Relaxed structures from a DFT study of gaseous Mo(PF3)2; name: bis(trifluorophosphine)molybdenum

They can include metastable forms and fragments. An ion may have rearranged or come apart. Learned potentials proposed many of the starting structures.

The neutral form of Mo(PF3)2 (6 F, 1 Mo and 2 P atoms, triplet), relaxed in ωB97X-D3(BJ):
9
pbc="F F F"
Mo 0.094 0.292 1.843
F -2.522 -1.443 0.908
P -1.225 -0.697 0.378
F -0.718 -1.878 -0.529
F -1.953 0.11 -0.759
F 0.816 0.364 -1.448
P 1.237 0.755 0.016
F 1.55 2.272 -0.31
F 2.723 0.226 -0.099

The cation of Mo(PF3)2 (6 F, 1 Mo and 2 P atoms, charge +1, sextet), relaxed in ωB97X-D3(BJ):
9
pbc="F F F"
Mo 0.012 -0.006 0.01
F -1.305 -3.175 0.901
P -0.833 -2.418 -0.352
F 0.172 -3.411 -0.959
F -2.041 -2.58 -1.291
F 0.575 3.395 -0.802
P 0.837 2.417 0.355
F 0.238 3.177 1.551
F 2.346 2.601 0.588

The anion of Mo(PF3)2 (6 F, 1 Mo and 2 P atoms, charge -1, doublet), relaxed in ωB97X-D3(BJ):
9
pbc="F F F"
Mo -0.239 0.726 1.667
F -2.459 -1.598 0.956
P -1.169 -0.758 0.434
F -0.425 -2.074 -0.118
F -1.836 -0.451 -0.999
F 0.653 1.389 -1.467
P 1.105 0.953 0.015
F 2.317 2.035 0.058
F 2.053 -0.222 -0.545
